Relaxed structures from a DFT study of Sn on B's site in free-standing monolayer h-BN

They can include metastable forms and reference structures, such as a clean host or a free molecule. Learned potentials proposed many of the starting structures, and made any amorphous part.

A slab (B80N81Sn, charge +1), relaxed in rev-vdW-DF2:
162
Lattice="22.5838 0 0 -11.2919 19.5581 0 0 0 16" pbc="T T F"
B -1.255 10.865 6.84
B 1.255 10.865 6.839
N -1.255 12.314 6.82
N 1.255 12.314 6.819
B -2.51 13.039 6.84
B 0 13.039 6.815
B 2.51 13.039 6.838
N 0 14.488 6.819
N 2.511 14.488 6.849
B -1.255 15.213 6.839
B 1.255 15.213 6.838
B 10.038 0.002 6.922
B 12.546 0.002 6.921
N 10.036 1.45 6.942
N 12.547 1.45 6.941
B 11.292 2.174 6.939
N 11.292 3.622 6.946
N 10.037 5.795 6.948
N 12.547 5.795 6.948
B 11.292 6.519 6.944
N -3.766 7.968 6.939
N -1.255 7.967 6.94
N 1.255 7.967 6.94
N 3.766 7.968 6.939
N 6.274 7.967 6.942
N 8.783 7.968 6.945
N 11.292 7.968 6.948
N 13.801 7.968 6.945
N 16.31 7.967 6.942
B -5.021 8.693 6.922
B -2.511 8.693 6.909
B 0 8.692 6.907
B 2.511 8.693 6.909
B 5.021 8.693 6.922
B 7.529 8.692 6.939
B 15.055 8.692 6.939
N -5.02 10.141 6.896
N -2.51 10.14 6.862
N 0 10.14 6.851
N 2.51 10.14 6.861
N 5.02 10.14 6.894
N 7.529 10.141 6.941
N 15.054 10.141 6.942
B -6.274 10.864 6.922
B -3.765 10.865 6.869
B 3.765 10.865 6.868
B 6.274 10.864 6.92
N -6.274 12.313 6.938
N -3.765 12.314 6.862
N 3.765 12.314 6.86
N 6.274 12.313 6.936
B -5.019 13.038 6.909
B 5.019 13.038 6.907
N -5.02 14.487 6.94
N -2.511 14.488 6.85
N 5.02 14.487 6.937
B -3.764 15.212 6.907
B 3.764 15.212 6.904
N -3.764 16.662 6.94
N -1.255 16.662 6.861
N 1.255 16.662 6.86
N 3.764 16.662 6.938
B -2.509 17.386 6.909
B 0 17.386 6.868
B 2.509 17.386 6.907
N -2.508 18.835 6.939
N 0 18.835 6.895
N 2.508 18.835 6.937
B 7.533 0.002 7.016
B 15.051 0.002 7.013
N 7.526 1.45 7.039
N 15.058 1.45 7.036
B 8.782 2.174 6.985
B 13.802 2.174 6.983
N 8.782 3.622 6.984
N 13.802 3.622 6.983
B 7.529 4.347 7.019
B 10.037 4.347 6.955
B 12.547 4.347 6.955
B 15.055 4.347 7.017
N 5.019 5.793 7.039
N 7.528 5.794 6.984
N 15.056 5.794 6.983
N 17.565 5.793 7.038
B -3.768 6.523 7.015
B -1.257 6.524 7.042
B 1.257 6.524 7.042
B 3.768 6.523 7.015
B 6.274 6.518 6.984
B 8.783 6.519 6.955
B 13.801 6.519 6.955
B 16.31 6.518 6.984
B 10.038 8.692 6.954
B 12.546 8.692 6.954
N 10.038 10.142 6.982
N 12.546 10.142 6.982
B 8.784 10.866 6.982
B 11.292 10.865 7.016
B 13.8 10.866 6.983
N 8.785 12.315 7.036
N 13.799 12.315 7.037
B -7.527 13.033 7.014
B 7.527 13.033 7.012
B -6.271 15.207 7.042
B 6.271 15.207 7.039
B -5.014 17.385 7.042
B 5.014 17.385 7.04
B 6.274 2.175 7.132
B 16.309 2.175 7.13
N 6.273 3.622 7.1
N 16.31 3.622 7.098
B 5.021 4.346 7.132
B 17.563 4.346 7.13
N -2.514 5.801 7.081
N 0 5.8 7.117
N 2.514 5.801 7.082
N 11.292 12.314 7.097
B 10.038 13.037 7.129
B 12.546 13.037 7.13
N -7.525 14.48 7.08
N 7.525 14.48 7.078
N -6.269 16.658 7.117
N 6.269 16.658 7.114
N -5.011 18.834 7.082
N 5.011 18.834 7.079
B 5.041 0.001 7.239
B 17.543 0.001 7.237
B -2.521 4.365 7.238
B 2.521 4.365 7.239
B -8.772 15.192 7.238
B 8.772 15.192 7.237
N 5.02 1.451 7.271
N 17.564 1.451 7.268
N 3.766 3.622 7.271
N 18.817 3.622 7.269
B 0 4.368 7.311
N 10.038 14.485 7.268
N 12.546 14.485 7.268
B -7.509 17.374 7.311
B 7.509 17.374 7.309
B 3.769 2.176 7.416
B 18.814 2.176 7.414
N -1.27 3.657 7.399
N 1.27 3.657 7.4
B 11.292 15.205 7.414
N -8.76 16.63 7.399
N 8.76 16.63 7.398
N -7.49 18.829 7.4
N 7.49 18.829 7.398
N 2.524 1.457 7.723
N 20.059 1.457 7.722
N 11.292 16.643 7.721
B -1.283 2.259 7.762
B 1.282 2.259 7.763
B -9.977 17.318 7.762
B 9.977 17.318 7.761
B -8.695 19.539 7.763
B 8.694 19.539 7.761
N 0 1.695 8.111
N -9.824 18.71 8.111
N 9.823 18.71 8.11
Sn -0.001 0 9.185

A slab (B80N81Sn, net moment 1 μB), relaxed in rev-vdW-DF2:
162
Lattice="22.5838 0 0 -11.2919 19.5581 0 0 0 16" pbc="T T F"
N -2.51 10.14 6.824
N 0 10.139 6.809
N 2.51 10.14 6.823
B -3.765 10.865 6.835
B -1.255 10.864 6.8
B 1.255 10.864 6.799
B 3.765 10.865 6.834
N -3.766 12.315 6.823
N -1.255 12.314 6.78
N 1.255 12.314 6.779
N 3.766 12.315 6.823
B -2.511 13.039 6.8
B 0 13.039 6.775
B 2.511 13.039 6.799
N -2.511 14.489 6.809
N 0 14.488 6.78
N 2.511 14.489 6.809
B -1.256 15.213 6.8
B 1.256 15.213 6.8
N -1.256 16.662 6.823
N 1.256 16.662 6.824
B 0 17.386 6.835
B 10.037 0.001 6.9
B 12.547 0.001 6.901
N 10.036 1.45 6.932
N 12.548 1.45 6.933
B 11.292 2.173 6.937
N -3.765 7.967 6.91
N -1.255 7.966 6.898
N 1.255 7.966 6.898
N 3.765 7.967 6.91
N 6.273 7.967 6.931
N 16.31 7.967 6.932
B -5.019 8.692 6.9
B -2.51 8.691 6.873
B 0 8.69 6.864
B 2.51 8.691 6.873
B 5.019 8.692 6.9
B 7.528 8.692 6.936
B 15.056 8.692 6.937
N -5.02 10.141 6.869
N 5.02 10.141 6.868
N 7.529 10.142 6.932
N 15.054 10.142 6.932
B -6.274 10.865 6.9
B 6.274 10.865 6.9
N -6.275 12.314 6.91
N 6.275 12.314 6.91
B -5.02 13.039 6.873
B 5.021 13.039 6.872
N -5.021 14.488 6.898
N 5.021 14.489 6.898
B -3.766 15.213 6.864
B 3.766 15.213 6.864
N -3.766 16.662 6.898
N 3.766 16.662 6.898
B -2.511 17.386 6.873
B 2.511 17.386 6.873
N -2.51 18.835 6.91
N 0 18.835 6.869
N 2.51 18.835 6.911
B 7.529 0.001 6.99
B 15.054 0.001 6.991
N 7.525 1.45 7.023
N 15.059 1.45 7.025
B 8.78 2.173 6.978
B 13.803 2.173 6.979
N 8.782 3.622 6.987
N 11.292 3.622 6.954
N 13.802 3.622 6.989
B 7.527 4.346 7.02
B 10.037 4.346 6.966
B 12.547 4.346 6.967
B 15.057 4.346 7.021
N -2.513 5.798 7.047
N 2.513 5.798 7.047
N 5.018 5.792 7.023
N 7.527 5.794 6.987
N 10.037 5.795 6.965
N 12.547 5.795 6.965
N 15.056 5.794 6.988
N 17.566 5.792 7.024
B -3.766 6.52 6.99
B -1.256 6.519 7.001
B 1.256 6.519 7
B 3.766 6.52 6.99
B 6.272 6.517 6.978
B 8.782 6.519 6.966
B 11.292 6.519 6.962
B 13.802 6.519 6.967
B 16.312 6.517 6.979
N 8.783 7.968 6.954
N 11.292 7.968 6.965
N 13.801 7.968 6.954
B 10.037 8.693 6.966
B 12.546 8.693 6.966
N 10.038 10.142 6.988
N 12.546 10.142 6.988
B 8.784 10.868 6.978
B 11.292 10.867 7.02
B 13.8 10.868 6.978
N 8.785 12.317 7.024
N 13.799 12.317 7.024
B -7.528 13.037 6.99
B 7.528 13.037 6.99
N -7.527 14.483 7.047
N 7.527 14.483 7.047
B -6.274 15.211 7
B 6.274 15.211 7
B -5.018 17.386 7
B 5.018 17.386 7.001
N -5.014 18.835 7.047
N 5.014 18.835 7.048
B 6.27 2.173 7.119
B 16.314 2.173 7.121
N 6.273 3.622 7.093
N 16.311 3.622 7.095
B 5.017 4.344 7.119
B 17.567 4.344 7.121
N 0 5.797 7.07
N 11.292 12.315 7.094
B 10.039 13.041 7.12
B 12.545 13.041 7.12
N -6.272 16.66 7.069
N 6.272 16.66 7.07
B 5.032 0 7.208
B 17.551 0 7.209
B -2.517 4.358 7.209
B 2.517 4.358 7.208
B -8.776 15.2 7.208
B 8.776 15.2 7.208
N 5.019 1.451 7.252
N 17.565 1.451 7.253
N 3.765 3.621 7.252
N 18.818 3.621 7.253
B 0 4.359 7.264
N 10.039 14.487 7.252
N 12.545 14.487 7.252
B -7.517 17.379 7.263
B 7.517 17.379 7.264
B 3.763 2.172 7.4
B 18.821 2.172 7.401
N -1.268 3.65 7.355
N 1.268 3.65 7.354
B 11.292 15.213 7.4
N -8.765 16.635 7.354
N 8.765 16.636 7.354
N -7.497 18.831 7.354
N 7.497 18.831 7.355
N 2.523 1.456 7.702
N 20.061 1.456 7.702
B -1.272 2.247 7.735
B 1.272 2.247 7.734
N 11.292 16.645 7.701
B -9.982 17.333 7.734
B 9.982 17.333 7.734
B -8.71 19.536 7.734
B 8.71 19.536 7.735
N 0 1.691 8.1
N -9.827 18.712 8.102
N 9.827 18.712 8.102
Sn 0 0 9.225

A slab (B80N81Sn, charge -1), relaxed in rev-vdW-DF2:
162
Lattice="22.5838 0 0 -11.2919 19.5581 0 0 0 16" pbc="T T F"
N -2.51 10.14 6.731
N 0 10.14 6.713
N 2.51 10.14 6.731
B -3.765 10.865 6.745
B -1.255 10.864 6.706
B 1.255 10.864 6.706
B 3.765 10.865 6.744
N -3.765 12.315 6.731
N -1.255 12.314 6.685
N 1.255 12.314 6.685
N 3.765 12.315 6.73
B -2.511 13.04 6.706
B 0 13.039 6.681
B 2.511 13.04 6.705
N -2.511 14.489 6.712
N 0 14.488 6.685
N 2.511 14.489 6.712
B -1.256 15.213 6.705
B 1.256 15.213 6.705
N -1.256 16.662 6.73
N 1.256 16.662 6.73
B 0 17.386 6.744
B 10.035 0 6.814
B 12.549 0 6.813
N 10.036 1.449 6.848
N 12.548 1.449 6.848
N -3.764 7.967 6.82
N -1.254 7.966 6.797
N 1.255 7.966 6.797
N 3.764 7.967 6.82
N 6.272 7.967 6.849
N 16.312 7.967 6.849
B -5.017 8.691 6.814
B -2.508 8.689 6.779
B 0 8.688 6.765
B 2.508 8.689 6.779
B 5.017 8.691 6.814
N -5.019 10.141 6.781
N 5.019 10.141 6.781
N 7.529 10.143 6.848
N 15.055 10.143 6.849
B -6.274 10.868 6.814
B 6.274 10.868 6.814
N -6.274 12.315 6.82
N 6.274 12.315 6.819
B -5.021 13.042 6.779
B 5.021 13.042 6.778
N -5.021 14.489 6.797
N 5.021 14.489 6.796
B -3.768 15.214 6.765
B 3.768 15.214 6.764
N -3.766 16.662 6.797
N 3.766 16.662 6.796
B -2.513 17.386 6.779
B 2.513 17.386 6.778
N -2.511 18.834 6.819
N 0 18.834 6.78
N 2.511 18.834 6.818
B 7.523 -0.001 6.898
B 15.061 -0.001 6.897
N 7.524 1.448 6.937
N 15.06 1.448 6.936
B 8.777 2.171 6.896
B 11.292 2.172 6.854
B 13.807 2.171 6.895
N 8.781 3.621 6.908
N 11.292 3.621 6.873
N 13.803 3.621 6.907
B 7.522 4.343 6.941
B 10.035 4.345 6.887
B 12.549 4.345 6.886
B 15.062 4.343 6.94
N -2.51 5.796 6.945
N 2.51 5.796 6.945
N 5.016 5.792 6.938
N 7.526 5.794 6.908
N 10.037 5.795 6.885
N 12.547 5.795 6.885
N 15.058 5.794 6.908
N 17.568 5.792 6.937
B -3.761 6.515 6.898
B -1.253 6.513 6.894
B 1.253 6.513 6.894
B 3.761 6.515 6.899
B 6.268 6.515 6.896
B 8.78 6.519 6.887
B 11.292 6.519 6.883
B 13.804 6.519 6.886
B 16.316 6.515 6.896
N 8.782 7.969 6.874
N 11.292 7.969 6.885
N 13.802 7.969 6.874
B 7.526 8.693 6.855
B 10.037 8.695 6.886
B 12.547 8.695 6.887
B 15.057 8.693 6.855
N 10.037 10.143 6.907
N 12.546 10.143 6.908
B 8.784 10.872 6.896
B 11.292 10.873 6.941
B 13.8 10.872 6.896
N 8.784 12.318 6.937
N 13.799 12.318 6.937
B -7.53 13.044 6.898
B 7.53 13.044 6.898
N -7.528 14.487 6.945
N 7.528 14.487 6.944
B -6.278 15.217 6.893
B 6.278 15.217 6.892
N 6.274 16.661 6.949
B -5.025 17.387 6.893
B 5.025 17.387 6.892
N -5.018 18.834 6.945
N 5.018 18.834 6.944
B 6.262 2.169 7.034
B 16.322 2.169 7.033
N 6.271 3.621 7.012
N 16.313 3.621 7.011
B 5.009 4.338 7.035
B 17.575 4.338 7.034
N 0 5.794 6.951
N 11.292 12.317 7.012
B 10.039 13.051 7.034
B 12.544 13.051 7.034
N -6.274 16.661 6.95
B -2.506 4.346 7.102
B 0 4.344 7.134
B 2.506 4.346 7.102
B -8.782 15.215 7.102
B 8.782 15.215 7.101
B -7.53 17.386 7.134
B 7.53 17.386 7.133
B -6.275 19.556 7.102
B 6.275 19.556 7.101
N 5.016 1.449 7.157
N 17.568 1.449 7.156
N -1.263 3.639 7.224
N 1.263 3.639 7.224
N 3.763 3.62 7.157
N 18.821 3.62 7.156
N 10.039 14.49 7.156
N 12.545 14.49 7.156
N -8.772 16.645 7.224
N 8.772 16.645 7.223
N -7.509 18.832 7.224
N 7.509 18.832 7.223
B 3.747 2.164 7.306
B 18.836 2.164 7.305
B 11.292 15.231 7.305
N 2.52 1.455 7.592
N 20.064 1.455 7.592
B -1.245 2.219 7.618
B 1.245 2.219 7.618
N 11.292 16.648 7.592
B -9.993 17.371 7.618
B 9.993 17.371 7.617
B -8.748 19.527 7.618
B 8.748 19.527 7.617
N 0 1.659 7.995
N -9.855 18.728 7.995
N 9.855 18.728 7.995
Sn 0 0 9.319
